Relaxed point defects in AlGaSSe (P63mc)

Each is one defect in a periodic cell, named by the atoms that it adds and removes. Nearby atoms may have rearranged, and its site needn't be the most stable one. Unless it was free, the lattice is the bulk crystal's, which may come from another functional.

Al in place of one S atom (Al15Ga14S13Se14, charge +1), relaxed in r2SCAN+rVV10:
56
Lattice="7.3228 6.3417 0 -1.8307 9.5126 0 0 0 15.9359" pbc="T T T"
S 0.03 4.488 1.849
S 3.709 4.458 1.923
S 5.511 7.626 1.864
S 1.87 7.657 1.916
S 0.044 10.795 1.862
S 3.678 10.799 1.913
S 5.532 13.993 1.914
Al 0.031 2.359 2.756
Al 1.859 5.528 2.842
Al 5.516 11.865 2.843
Al 5.532 5.537 2.88
Al 0.033 8.709 2.884
Al 3.712 8.687 2.88
Al 1.838 11.853 2.878
Ga 0.026 2.4 5.236
Ga 1.88 5.553 5.322
Ga 5.479 11.858 5.329
Ga 5.564 5.502 5.387
Ga 0.013 8.665 5.394
Ga 3.667 8.73 5.394
Ga 1.85 11.903 5.391
Se 0.034 4.479 6.511
Se 3.697 4.499 6.58
Se 1.877 7.64 6.6
Se 5.619 7.685 6.636
Se -0.064 10.846 6.631
Se 3.666 10.821 6.604
Se 5.532 13.943 6.603
Al 0.005 2.014 8.638
S 1.892 5.14 9.639
S 5.362 11.483 9.643
S 5.434 4.952 9.656
S 0.019 8.092 9.664
S 3.838 8.19 9.742
S 1.601 11.321 9.727
Al -0.043 4.039 10.334
Al 3.596 3.941 10.646
Al -0.3 10.151 10.644
Al 3.588 10.329 10.614
Al 5.72 6.997 10.675
Al 1.909 7.181 10.656
Al 5.461 13.512 10.663
Ga -0.037 3.946 12.923
Ga 3.64 4.008 13.115
Ga 1.806 7.193 13.12
Ga 3.596 10.351 13.088
Ga 5.467 13.54 13.141
Ga 5.524 7.155 13.18
Ga -0.087 10.329 13.157
Se 1.74 5.033 14.24
Se 5.482 11.364 14.226
Se 3.645 8.233 14.311
Se 1.774 11.396 14.317
Se -0.03 1.954 14.361
Se 5.453 5.04 14.386
Se -0.025 8.222 14.378

Al in place of one S atom (Al15Ga14S13Se14, charge +3), relaxed in r2SCAN+rVV10:
56
Lattice="7.3228 6.3417 0 -1.8307 9.5126 0 0 0 15.9359" pbc="T T T"
S 0.026 4.27 1.811
S 5.485 7.381 1.818
S 0.058 10.554 1.815
S 3.687 4.235 1.884
S 1.855 7.4 1.891
S 3.683 10.573 1.878
S 5.521 13.734 1.888
Al 0.023 2.12 2.625
Al 1.846 5.281 2.828
Al 5.521 5.291 2.825
Al 0.021 8.465 2.825
Al 3.689 8.457 2.824
Al 1.845 11.632 2.822
Al 5.517 11.613 2.829
Ga 0.026 2.121 5.09
Ga 5.572 5.224 5.334
Ga 1.935 5.307 5.337
Ga 0.003 8.365 5.332
Ga 3.62 8.515 5.334
Ga 5.429 11.608 5.346
Ga 1.883 11.71 5.334
Se 0.034 4.149 6.541
Se 5.595 7.449 6.523
Se -0.029 10.6 6.511
Se 3.726 4.264 6.602
Se 1.861 7.397 6.589
Se 3.639 10.573 6.606
Se 5.53 13.701 6.605
Al 0.043 2.1 8.114
S 1.765 5.251 9.664
S 5.474 5.308 9.684
S 3.674 8.425 9.687
S -0.042 8.487 9.668
S 1.794 11.633 9.686
S 5.499 11.612 9.689
Al 1.788 7.394 10.635
Al 3.625 4.232 10.67
Al 0 10.572 10.696
Al 3.653 10.557 10.663
Al 5.471 13.757 10.673
Al -0.027 4.324 10.772
Al 5.406 7.349 10.763
Ga 1.795 7.388 13.119
Ga 3.632 10.569 13.142
Ga 3.639 4.249 13.151
Ga -0.073 10.602 13.222
Ga 5.467 13.732 13.151
Ga -0.025 4.182 13.281
Ga 5.518 7.42 13.274
Se -0.026 8.456 14.339
Se 3.61 8.454 14.343
Se 1.799 11.637 14.342
Se 1.808 5.301 14.373
Se 5.472 5.272 14.378
Se 5.44 11.625 14.374
Se -0.02 2.111 14.502

Al in place of one S atom (Al15Ga14S13Se14, charge -1), relaxed in r2SCAN+rVV10:
56
Lattice="7.3228 6.3417 0 -1.8307 9.5126 0 0 0 15.9359" pbc="T T T"
S 0.008 4.226 1.778
S 3.675 4.231 1.798
S 1.841 7.401 1.798
S 5.509 7.403 1.777
S 0.008 10.576 1.776
S 3.672 10.573 1.792
S 5.503 13.741 1.794
Al 0.007 2.116 2.759
Al 1.831 5.281 2.762
Al 5.502 5.294 2.764
Al 0.005 8.467 2.761
Al 3.677 8.455 2.76
Al 1.833 11.625 2.763
Al 5.503 11.624 2.763
Ga 3.67 8.455 5.25
Ga 0.002 2.114 5.252
Ga 1.833 5.284 5.252
Ga 5.498 5.289 5.253
Ga 0.006 8.458 5.251
Ga 1.839 11.627 5.253
Ga 5.499 11.624 5.254
Se 0.013 4.223 6.487
Se 3.672 4.229 6.464
Se 1.845 7.4 6.462
Se 5.508 7.402 6.486
Se 0.01 10.574 6.48
Se 3.677 10.567 6.466
Se 5.505 13.743 6.464
S 5.374 5.198 9.722
S 1.947 5.379 9.707
S 0.009 8.301 9.719
S 3.502 8.51 9.693
S 1.954 11.583 9.695
S 5.45 11.778 9.721
Al -0.012 2.122 9.819
Al 0.028 4.452 10.594
Al 5.276 7.331 10.588
Al 0.161 10.443 10.582
Al 3.611 4.138 10.716
Al 3.742 10.573 10.701
Al 5.43 13.825 10.725
Al 1.826 7.392 10.775
Ga 0.01 4.332 13.101
Ga 5.391 7.368 13.097
Ga 0.071 10.506 13.095
Ga 3.644 4.194 13.212
Ga 3.675 10.565 13.2
Ga 5.473 13.766 13.214
Ga 1.831 7.39 13.263
Se -0.012 2.112 14.19
Se 5.454 5.298 14.426
Se 1.825 11.596 14.432
Se 5.49 11.638 14.423
Se 1.828 5.261 14.463
Se -0.025 8.455 14.456
Se 3.657 8.474 14.461

Al in place of one S atom (Al15Ga14S13Se14, charge +2, atomic moments summing to 0.4 μB), relaxed in r2SCAN+rVV10:
56
Lattice="7.3228 6.3417 0 -1.8307 9.5126 0 0 0 15.9359" pbc="T T T"
S 0.127 4.207 1.829
S 5.593 7.324 1.833
S 0.156 10.494 1.837
S 3.792 4.178 1.896
S 1.964 7.328 1.913
S 3.797 10.499 1.901
S 5.615 13.67 1.907
Al 0.123 2.061 2.668
Al 0.125 8.395 2.837
Al 1.957 11.571 2.829
Al 1.946 5.209 2.859
Al 5.621 5.238 2.851
Al 3.796 8.384 2.857
Al 5.625 11.55 2.861
Ga 0.122 2.06 5.135
Ga 0.119 8.31 5.331
Ga 1.99 11.639 5.328
Ga 2.017 5.224 5.372
Ga 5.673 5.177 5.363
Ga 3.742 8.435 5.372
Ga 5.554 11.53 5.38
Se 0.095 10.529 6.478
Se 0.143 4.064 6.601
Se 3.832 4.193 6.611
Se 1.962 7.324 6.603
Se 5.716 7.384 6.582
Se 3.741 10.509 6.613
Se 5.643 13.64 6.605
Al 0.175 2.005 8.277
S 1.598 5.22 9.708
S 5.403 5.509 9.729
S -0.108 8.47 9.669
S 3.505 8.489 9.687
S 1.758 11.745 9.666
S 5.338 11.708 9.676
Al -0.133 10.654 10.486
Al 3.535 10.622 10.644
Al -0.294 4.189 10.726
Al 3.543 4.348 10.653
Al 1.682 7.375 10.651
Al 5.385 7.665 10.735
Al 5.349 13.836 10.658
Ga 3.537 4.335 13.127
Ga 1.705 7.441 13.122
Ga 3.531 10.627 13.12
Ga -0.206 10.686 13.051
Ga 5.348 13.797 13.131
Ga -0.158 4.26 13.24
Ga 5.397 7.511 13.248
Se -0.135 8.563 14.264
Se 1.658 11.691 14.259
Se 1.686 5.353 14.366
Se 5.361 5.358 14.365
Se 3.497 8.531 14.363
Se 5.32 11.703 14.379
Se -0.099 2.171 14.455

Se in place of one Ga atom (Al14Ga13S14Se15, charge +1), loosely relaxed in r2SCAN+rVV10:
56
Lattice="7.3228 6.3417 0 -1.8307 9.5126 0 0 0 15.9359" pbc="T T T"
S 3.663 4.267 1.691
S 1.833 7.373 1.712
S 3.7 10.615 1.698
S 0.019 4.293 1.818
S 5.455 7.375 1.819
S 0.076 10.528 1.804
S 5.495 13.738 1.792
Al 0.024 2.141 2.368
Al 3.591 8.519 2.659
Al 1.9 11.699 2.667
Al 5.481 5.218 2.781
Al 1.901 5.31 2.806
Al 0.024 8.366 2.775
Al 5.457 11.648 2.828
Se 0.027 1.111 4.658
Ga 3.563 8.558 5.129
Ga 1.911 11.738 5.151
Ga 5.412 5.111 5.275
Ga 1.78 5.209 5.302
Ga 0.102 8.224 5.271
Ga 5.539 11.573 5.321
Se 5.542 7.46 6.215
Se -0.022 10.554 6.234
Se 0.001 4.184 6.472
Se 1.99 7.347 6.525
Se 3.585 10.568 6.476
Se 5.498 13.736 6.513
Se 3.617 4.181 6.575
S -0.011 2.105 9.741
S -0.006 8.466 9.746
S 1.818 5.29 9.763
S 5.477 5.298 9.751
S 3.665 8.456 9.755
S 1.807 11.622 9.76
S 5.473 11.631 9.751
Al -0.014 4.221 10.718
Al 3.652 4.232 10.734
Al 1.828 7.407 10.732
Al 5.496 7.405 10.749
Al -0.019 10.571 10.749
Al 3.653 10.573 10.736
Al 5.486 13.747 10.723
Ga -0.01 4.229 13.212
Ga 3.656 4.228 13.222
Ga 1.825 7.409 13.221
Ga 5.489 7.401 13.238
Ga -0.009 10.57 13.237
Ga 3.656 10.57 13.225
Ga 5.489 13.748 13.215
Se 1.813 5.288 14.423
Se 5.481 5.283 14.439
Se -0.014 8.456 14.444
Se 3.648 8.458 14.446
Se 1.818 11.629 14.441
Se 5.481 11.633 14.429
Se -0.013 2.122 14.461

Se in place of one Ga atom (Al14Ga13S14Se15, charge -1), loosely relaxed in r2SCAN+rVV10:
56
Lattice="7.3228 6.3417 0 -1.8307 9.5126 0 0 0 15.9359" pbc="T T T"
S 5.243 7.307 1.509
S -0.088 4.254 1.69
S 0.002 10.553 1.71
S 3.576 4.178 1.822
S 1.697 7.364 1.842
S 3.589 10.63 1.849
S 5.481 13.78 1.899
Al -0.214 2.041 2.235
Al 5.412 5.3 2.75
Al 3.556 8.447 2.668
Al 1.753 5.228 2.83
Al 5.464 11.629 2.84
Al 1.719 11.625 2.902
Al -0.058 8.541 2.954
Se 0.132 1.387 4.433
Ga 3.704 8.488 5.128
Ga 5.481 5.215 5.215
Ga 1.79 5.156 5.328
Ga 5.674 11.565 5.315
Ga 1.76 11.537 5.434
Ga 0.166 8.54 5.455
Se 5.764 7.513 6.102
Se 3.777 10.533 6.415
Se 5.531 13.748 6.428
Se 3.723 4.216 6.524
Se 2.067 7.307 6.46
Se 0.059 4.24 6.622
Se 0.289 10.418 6.925
S -0.021 2.106 9.735
S 1.841 5.283 9.733
S 5.493 5.303 9.726
S -0.004 8.423 9.746
S 3.67 8.45 9.729
S 5.479 11.629 9.717
S 1.848 11.649 9.754
Al -0.003 4.232 10.672
Al 3.673 4.246 10.714
Al 1.842 7.39 10.7
Al 5.49 7.4 10.729
Al 0.006 10.562 10.658
Al 3.669 10.57 10.698
Al 5.483 13.732 10.701
Ga -0.008 4.246 13.169
Ga 3.653 4.231 13.195
Ga 1.821 7.395 13.185
Ga 5.47 7.393 13.214
Ga -0.001 10.559 13.155
Ga 3.658 10.575 13.178
Ga 5.481 13.734 13.184
Se -0.006 2.12 14.384
Se 1.813 5.285 14.411
Se 5.481 5.271 14.417
Se -0.019 8.455 14.396
Se 3.629 8.47 14.408
Se 1.811 11.618 14.393
Se 5.477 11.624 14.409

Se in place of one Ga atom (Al14Ga13S14Se15, charge -3), loosely relaxed in r2SCAN+rVV10:
56
Lattice="7.3228 6.3417 0 -1.8307 9.5126 0 0 0 15.9359" pbc="T T T"
S 5.296 7.429 1.441
S 0.204 10.611 1.442
S 0.003 4.33 1.741
S 3.709 4.326 1.99
S 1.776 7.479 2.007
S 3.679 10.637 2.004
S 5.503 13.89 2.043
Al -0.004 2.049 2.091
Al 1.745 11.703 2.846
Al 1.843 5.327 2.894
Al 3.694 8.424 2.866
Al 5.542 11.71 2.91
Al 5.683 5.718 3.073
Al -0.158 8.868 3.055
Se -0.008 1.127 4.155
Ga 1.717 5.142 5.384
Ga 3.836 8.294 5.415
Ga 1.644 11.491 5.371
Ga 5.633 11.551 5.367
Ga 5.371 5.349 5.514
Ga 0.119 8.528 5.505
Se 3.683 10.538 6.398
Se -0.015 4.03 6.536
Se 5.508 13.712 6.499
Se 3.607 4.093 6.573
Se 1.89 7.277 6.559
Se 5.395 7.291 6.919
Se 0.137 10.472 6.892
S 5.482 11.59 9.648
S -0.002 2.096 9.673
S 5.49 5.213 9.68
S 1.835 5.256 9.661
S -0.028 8.383 9.682
S 3.608 8.46 9.673
S 1.852 11.617 9.681
Al 5.462 7.368 10.526
Al 0.001 4.216 10.6
Al 3.659 4.203 10.647
Al 1.816 7.363 10.629
Al 0.014 10.527 10.556
Al 3.662 10.562 10.646
Al 5.478 13.675 10.654
Ga 5.464 7.366 13.038
Ga 3.658 4.222 13.122
Ga 0.004 4.252 13.097
Ga 1.826 7.37 13.11
Ga 0.033 10.535 13.058
Ga 3.672 10.575 13.116
Ga 5.491 13.706 13.131
Se -0.008 2.09 14.242
Se 5.486 5.275 14.329
Se -0.005 8.441 14.329
Se 3.652 8.444 14.306
Se 1.826 11.614 14.328
Se 1.824 5.27 14.364
Se 5.489 11.604 14.375

Se in place of one Ga atom (Al14Ga13S14Se15, charge -2, atomic moments summing to 0.6 μB), loosely relaxed in r2SCAN+rVV10:
56
Lattice="7.3228 6.3417 0 -1.8307 9.5126 0 0 0 15.9359" pbc="T T T"
S 5.284 7.419 1.428
S 0.162 10.609 1.503
S -0.003 4.307 1.736
S 3.7 4.32 1.917
S 1.748 7.457 1.941
S 3.655 10.658 1.928
S 5.515 13.865 1.984
Al -0.048 2.044 2.13
Al 3.654 8.457 2.757
Al 1.748 11.717 2.836
Al 1.841 5.31 2.853
Al 5.524 11.691 2.864
Al 5.637 5.63 2.955
Al -0.108 8.772 2.999
Se -0.004 1.073 4.193
Ga 1.737 5.132 5.344
Ga 3.761 8.378 5.266
Ga 5.612 11.567 5.321
Ga 5.372 5.283 5.381
Ga 1.657 11.533 5.364
Ga 0.142 8.561 5.48
Se 3.678 10.55 6.382
Se 5.51 13.74 6.445
Se -0.027 4.087 6.526
Se 1.944 7.28 6.514
Se 3.624 4.141 6.585
Se 5.46 7.369 6.641
Se 0.162 10.483 6.886
S -0.014 2.088 9.725
S 1.833 5.252 9.701
S 5.495 5.258 9.711
S -0.007 8.396 9.712
S 3.651 8.432 9.716
S 1.857 11.615 9.721
S 5.486 11.598 9.681
Al 0.014 10.534 10.615
Al -0.003 4.212 10.653
Al 3.668 4.211 10.679
Al 1.83 7.358 10.671
Al 5.482 7.372 10.675
Al 3.675 10.551 10.674
Al 5.489 13.695 10.672
Ga 0.004 4.238 13.149
Ga 0.017 10.531 13.112
Ga 3.672 10.557 13.149
Ga 3.659 4.219 13.158
Ga 1.829 7.369 13.154
Ga 5.469 7.365 13.161
Ga 5.485 13.708 13.155
Se 0 2.094 14.328
Se 1.827 5.266 14.396
Se 5.487 5.253 14.386
Se -0.012 8.43 14.364
Se 3.638 8.447 14.373
Se 1.825 11.606 14.351
Se 5.486 11.604 14.395

Se in place of one Al atom (Al13Ga14S14Se15, charge +1), loosely relaxed in r2SCAN+rVV10:
56
Lattice="7.3228 6.3417 0 -1.8307 9.5126 0 0 0 15.9359" pbc="T T T"
S 3.639 4.192 1.637
S 1.967 7.396 1.67
S 3.64 10.589 1.697
S 5.486 13.716 1.651
S 0.023 4.265 1.758
S -0.072 10.511 1.835
S 5.598 7.374 1.856
Al 5.463 5.153 2.64
Al 1.798 5.261 2.61
Al 0.051 8.294 2.61
Al 5.564 11.602 2.604
Al 3.668 8.532 2.722
Al 1.854 11.671 2.706
Se 0.021 1.13 3.353
Ga 5.479 5.147 5.133
Ga 1.955 5.327 5.104
Ga 0.015 8.304 5.105
Ga 5.424 11.662 5.101
Ga 3.611 8.548 5.19
Ga 1.889 11.68 5.192
Ga 0.018 2.178 5.918
Se 0.033 4.417 6.411
Se 5.404 7.315 6.38
Se 1.868 7.402 6.418
Se 0.114 10.461 6.377
Se 5.505 13.747 6.405
Se 3.658 4.223 6.47
Se 3.691 10.606 6.452
S -0.018 2.117 9.735
S 1.812 5.29 9.771
S 5.474 5.287 9.763
S -0.019 8.459 9.751
S 3.642 8.46 9.751
S 1.809 11.627 9.754
S 5.471 11.629 9.77
Al -0.016 4.228 10.746
Al 3.647 4.226 10.744
Al 1.817 7.41 10.743
Al 5.477 7.405 10.733
Al -0.016 10.571 10.735
Al 3.641 10.57 10.745
Al 5.482 13.747 10.746
Ga -0.02 4.219 13.233
Ga 3.644 4.228 13.234
Ga 1.827 7.404 13.233
Ga 5.499 7.407 13.219
Ga -0.029 10.576 13.223
Ga 3.647 10.573 13.235
Ga 5.482 13.744 13.238
Se 1.805 5.287 14.432
Se 5.469 5.296 14.439
Se -0.013 8.466 14.444
Se 3.662 8.453 14.441
Se 1.797 11.619 14.446
Se 5.47 11.63 14.44
Se -0.02 2.115 14.459

Se in place of one Al atom (Al13Ga14S14Se15, charge -1), relaxed in r2SCAN+rVV10:
56
Lattice="7.3228 6.3417 0 -1.8307 9.5126 0 0 0 15.9359" pbc="T T T"
S 0.05 4.431 1.647
S 3.681 4.183 1.756
S 1.785 7.409 1.79
S 0.444 10.46 1.806
S 3.789 10.61 1.795
S 5.439 13.814 1.75
S 5.109 7.331 1.887
Al 1.819 5.272 2.648
Al -0.043 8.46 2.746
Al 5.639 11.677 2.655
Al 5.439 5.272 2.774
Al 3.472 8.554 2.811
Al 2.019 11.669 2.803
Se -0.001 1.349 2.87
Ga 1.906 5.264 5.147
Ga 5.46 5.189 5.25
Ga -0.002 8.356 5.221
Ga 5.483 11.636 5.153
Ga -0.005 1.965 5.274
Ga 3.564 8.49 5.277
Ga 1.908 11.644 5.275
Se 0.03 4.155 6.29
Se 5.442 7.354 6.422
Se 0.052 10.509 6.416
Se 3.641 4.204 6.539
Se 1.815 7.324 6.504
Se 3.72 10.575 6.521
Se 5.496 13.702 6.493
S -0.012 2.111 9.735
S 1.81 5.276 9.75
S 5.482 5.284 9.746
S 3.652 8.447 9.741
S -0.012 8.456 9.745
S 1.817 11.618 9.745
S 5.49 11.617 9.751
Al -0.007 4.215 10.74
Al 3.652 4.224 10.715
Al 1.823 7.395 10.718
Al 5.489 7.399 10.724
Al -0.013 10.569 10.727
Al 3.656 10.563 10.717
Al 5.486 13.737 10.72
Ga -0.007 4.216 13.229
Ga 3.656 4.228 13.197
Ga 1.828 7.4 13.202
Ga 5.497 7.407 13.212
Ga -0.014 10.572 13.215
Ga 3.654 10.57 13.201
Ga 5.488 13.739 13.203
Se 1.826 5.287 14.414
Se 5.479 5.285 14.412
Se -0.012 8.453 14.418
Se 3.649 8.457 14.419
Se 1.82 11.627 14.414
Se 5.472 11.628 14.418
Se -0.012 2.106 14.456

Se in place of one Al atom (Al13Ga14S14Se15, charge -3), loosely relaxed in r2SCAN+rVV10:
56
Lattice="7.3228 6.3417 0 -1.8307 9.5126 0 0 0 15.9359" pbc="T T T"
S 4.996 7.206 1.253
S 0.466 10.435 1.268
S 0.023 4.424 1.577
S 3.794 10.635 1.921
S 5.469 13.924 1.906
S 3.71 4.247 1.952
S 1.705 7.478 1.996
Al 3.719 8.395 2.607
Al 1.764 11.587 2.621
Al 1.762 5.277 2.655
Al 5.681 11.72 2.666
Al 5.583 5.703 2.797
Al -0.129 8.881 2.771
Se -0.049 1.367 3.542
Ga 5.571 11.601 5.149
Ga 1.791 5.168 5.164
Ga 3.759 8.336 5.157
Ga 0.053 8.49 5.238
Ga 1.73 11.508 5.156
Ga 5.421 5.291 5.257
Ga -0.012 1.848 5.79
Se 3.698 10.528 6.315
Se 3.626 4.106 6.435
Se 1.875 7.305 6.413
Se 5.512 13.708 6.423
Se -0.015 4.158 6.532
Se 5.335 7.266 6.78
Se 0.158 10.449 6.767
S 1.818 5.271 9.709
S 5.489 5.266 9.739
S -0.008 8.434 9.738
S 3.648 8.449 9.739
S 1.826 11.615 9.734
S 5.498 11.605 9.704
S -0.005 2.104 9.762
Al 0.003 4.226 10.722
Al 3.652 4.222 10.689
Al 1.826 7.377 10.699
Al 5.481 7.386 10.716
Al 0.004 10.55 10.719
Al 3.668 10.571 10.69
Al 5.49 13.708 10.693
Ga 0.012 4.226 13.218
Ga 3.657 4.237 13.161
Ga 1.823 7.385 13.177
Ga 5.489 7.401 13.207
Ga 0.002 10.559 13.21
Ga 3.665 10.578 13.158
Ga 5.494 13.715 13.163
Se -0.006 2.105 14.423
Se 1.845 5.289 14.416
Se 5.494 5.261 14.374
Se -0.018 8.428 14.391
Se 3.631 8.475 14.375
Se 1.843 11.644 14.372
Se 5.475 11.62 14.404

Se in place of one Al atom (Al13Ga14S14Se15, charge -5), loosely relaxed in r2SCAN+rVV10:
56
Lattice="7.3228 6.3417 0 -1.8307 9.5126 0 0 0 15.9359" pbc="T T T"
S 5.002 7.205 1.283
S 0.477 10.426 1.291
S 0.025 4.421 1.595
S 3.802 10.631 1.937
S 5.476 13.924 1.938
S 3.719 4.242 1.968
S 1.708 7.472 2.022
Al 3.717 8.385 2.614
Al 1.776 11.583 2.619
Al 1.772 5.267 2.652
Al 5.688 11.718 2.674
Al 5.598 5.716 2.817
Al -0.132 8.898 2.797
Se -0.033 1.358 3.562
Ga 1.8 5.153 5.148
Ga 1.726 11.502 5.135
Ga 5.568 11.595 5.143
Ga 3.776 8.314 5.154
Ga 0.072 8.484 5.243
Ga 5.423 5.288 5.258
Ga -0.007 1.837 5.816
Se 3.692 10.514 6.29
Se 3.633 4.089 6.417
Se 1.885 7.287 6.398
Se 5.52 13.706 6.41
Se -0.011 4.162 6.516
Se 5.34 7.247 6.786
Se 0.179 10.451 6.755
S 2.005 5.206 9.599
S 5.293 11.541 9.618
S -0.011 8.622 9.657
S -0.064 2.262 9.822
S 3.547 8.333 9.841
S 1.806 11.607 9.797
S 5.646 5.25 9.868
Al 3.774 4.253 10.655
Al -0.006 4.698 10.73
Al 1.4 7.128 10.743
Al 5.481 7.411 10.678
Al 3.6 10.448 10.674
Al -0.101 10.656 10.706
Al 5.912 13.475 10.739
Ga 3.658 4.261 13.126
Ga 3.667 10.572 13.14
Ga 5.506 13.708 13.138
Ga 0.011 4.217 13.165
Ga 1.805 7.391 13.153
Ga 5.493 7.42 13.17
Ga -0.04 10.563 13.197
Se 1.829 11.655 14.336
Se -0.023 2.113 14.447
Se 1.844 5.277 14.415
Se 5.496 5.271 14.356
Se -0.027 8.441 14.411
Se 3.629 8.479 14.378
Se 5.466 11.61 14.409

Se in place of one Al atom (Al13Ga14S14Se15, charge -2, atomic moments summing to 0.6 μB), loosely relaxed in r2SCAN+rVV10:
56
Lattice="7.3228 6.3417 0 -1.8307 9.5126 0 0 0 15.9359" pbc="T T T"
S 0.426 10.446 1.344
S 5.17 7.301 1.466
S 0.034 4.39 1.602
S 3.701 4.229 1.871
S 3.786 10.616 1.882
S 5.47 13.863 1.868
S 1.779 7.443 1.961
Al 1.809 11.579 2.641
Al 1.77 5.246 2.663
Al 3.706 8.435 2.697
Al -0.071 8.747 2.707
Al 5.673 11.678 2.662
Al 5.507 5.507 2.773
Se 0.002 1.344 3.466
Ga 5.529 11.619 5.143
Ga 1.81 5.186 5.163
Ga 5.412 5.293 5.249
Ga 3.72 8.395 5.211
Ga 0.026 8.507 5.201
Ga 1.763 11.557 5.169
Ga -0.044 1.906 5.742
Se 1.839 7.329 6.391
Se 3.685 10.565 6.37
Se 5.509 13.743 6.393
Se 3.622 4.135 6.453
Se -0.028 4.201 6.495
Se 5.335 7.28 6.73
Se 0.128 10.479 6.685
S -0.007 2.106 9.749
S 1.815 5.273 9.713
S 5.486 5.273 9.734
S -0.011 8.437 9.738
S 3.643 8.449 9.734
S 1.824 11.614 9.741
S 5.491 11.612 9.711
Al -0.004 4.226 10.719
Al 3.651 4.224 10.693
Al 1.824 7.381 10.705
Al 5.48 7.391 10.712
Al -0.002 10.553 10.719
Al 3.666 10.566 10.7
Al 5.485 13.717 10.701
Ga 0.006 4.228 13.214
Ga 3.655 4.236 13.169
Ga 1.826 7.385 13.187
Ga 5.488 7.397 13.202
Ga 0.001 10.559 13.207
Ga 3.663 10.572 13.175
Ga 5.489 13.719 13.177
Se -0.008 2.106 14.415
Se 1.838 5.284 14.418
Se 5.486 5.265 14.389
Se -0.017 8.431 14.397
Se 3.639 8.462 14.395
Se 1.837 11.641 14.382
Se 5.474 11.62 14.411

Se in place of one S atom (Al14Ga14S13Se15, charge +2), relaxed in r2SCAN+rVV10:
56
Lattice="7.3228 6.3417 0 -1.8307 9.5126 0 0 0 15.9359" pbc="T T T"
S 0.013 4.24 1.893
S 3.674 4.24 1.897
S 1.843 7.41 1.89
S 5.5 7.408 1.895
S 0.016 10.579 1.892
S 3.674 10.581 1.881
S 5.504 13.747 1.892
Al 0.009 2.123 2.842
Al 3.667 8.472 2.849
Al 1.839 5.298 2.852
Al 5.503 5.294 2.852
Al 0.007 8.465 2.85
Al 1.843 11.636 2.851
Al 5.497 11.634 2.851
Ga 0.02 2.12 5.334
Ga 1.85 5.296 5.346
Ga 5.507 5.284 5.347
Ga 0.018 8.453 5.343
Ga 3.667 8.466 5.342
Ga 1.85 11.63 5.344
Ga 5.498 11.637 5.345
Se 0.023 4.233 6.53
Se 3.682 4.231 6.545
Se 5.518 7.405 6.528
Se 0.019 10.573 6.534
Se 3.684 10.574 6.549
Se 5.515 13.751 6.548
Se 1.855 7.402 6.55
Se -0.022 2.111 9.535
S 1.826 5.297 9.645
S 5.447 5.265 9.645
S -0.019 8.431 9.628
S 3.62 8.459 9.632
S 1.831 11.611 9.632
S 5.465 11.649 9.631
Al 3.634 4.201 10.605
Al -0.021 4.298 10.603
Al 1.812 7.404 10.609
Al 5.409 7.367 10.603
Al 0.044 10.524 10.606
Al 3.66 10.568 10.606
Al 5.469 13.75 10.605
Ga -0.012 4.242 13.101
Ga 3.653 4.202 13.101
Ga 1.828 7.402 13.098
Ga 5.462 7.385 13.103
Ga 0.021 10.538 13.101
Ga 3.661 10.567 13.095
Ga 5.493 13.734 13.097
Se -0.01 2.103 14.236
Se 1.82 5.28 14.286
Se 5.475 5.274 14.286
Se -0.015 8.442 14.315
Se 3.644 8.46 14.307
Se 1.821 11.613 14.311
Se 5.473 11.626 14.307

S in place of one Ga atom (Al14Ga13S15Se14, charge +1), loosely relaxed in r2SCAN+rVV10:
56
Lattice="7.3228 6.3417 0 -1.8307 9.5126 0 0 0 15.9359" pbc="T T T"
S 3.711 4.186 1.689
S 1.833 7.418 1.709
S 5.56 13.727 1.69
S 5.477 7.375 1.848
S 3.687 10.563 1.803
S 0.037 4.257 1.851
S 0.037 10.561 1.911
Al 0.012 2.111 2.559
Al 5.546 5.191 2.659
Al 1.948 5.322 2.657
Al 0.013 8.382 2.817
Al 3.602 8.464 2.779
Al 1.903 11.663 2.833
Al 5.475 11.672 2.77
S 6.474 8.936 4.718
Ga 5.593 5.127 5.142
Ga 2.01 5.321 5.13
Ga -0.002 8.509 5.312
Ga 3.447 8.456 5.267
Ga 1.824 11.638 5.322
Ga 5.414 11.745 5.26
Se 0.057 4.067 6.166
Se 5.6 7.459 6.168
Se -0.021 10.627 6.393
Se 3.753 4.319 6.499
Se 3.691 10.538 6.51
Se 1.753 7.291 6.556
Se 5.516 13.766 6.577
S -0.016 2.118 9.736
S 1.814 5.272 9.749
S 3.658 8.443 9.743
S 1.83 11.631 9.743
S 5.484 5.297 9.759
S -0.004 8.458 9.755
S 5.491 11.622 9.751
Al -0.007 4.218 10.745
Al 3.656 4.226 10.734
Al 1.827 7.393 10.73
Al 5.494 7.408 10.746
Al -0.006 10.581 10.715
Al 3.657 10.564 10.723
Al 5.492 13.741 10.733
Ga -0.009 4.223 13.234
Ga 3.657 4.228 13.225
Ga 1.836 7.395 13.222
Ga 5.495 7.401 13.233
Ga -0.005 10.574 13.21
Ga 3.663 10.571 13.217
Ga 5.49 13.737 13.222
Se 1.816 5.282 14.44
Se 5.485 5.283 14.44
Se -0.006 8.459 14.424
Se 3.656 8.46 14.439
Se 1.82 11.621 14.43
Se 5.481 11.626 14.445
Se -0.005 2.11 14.457
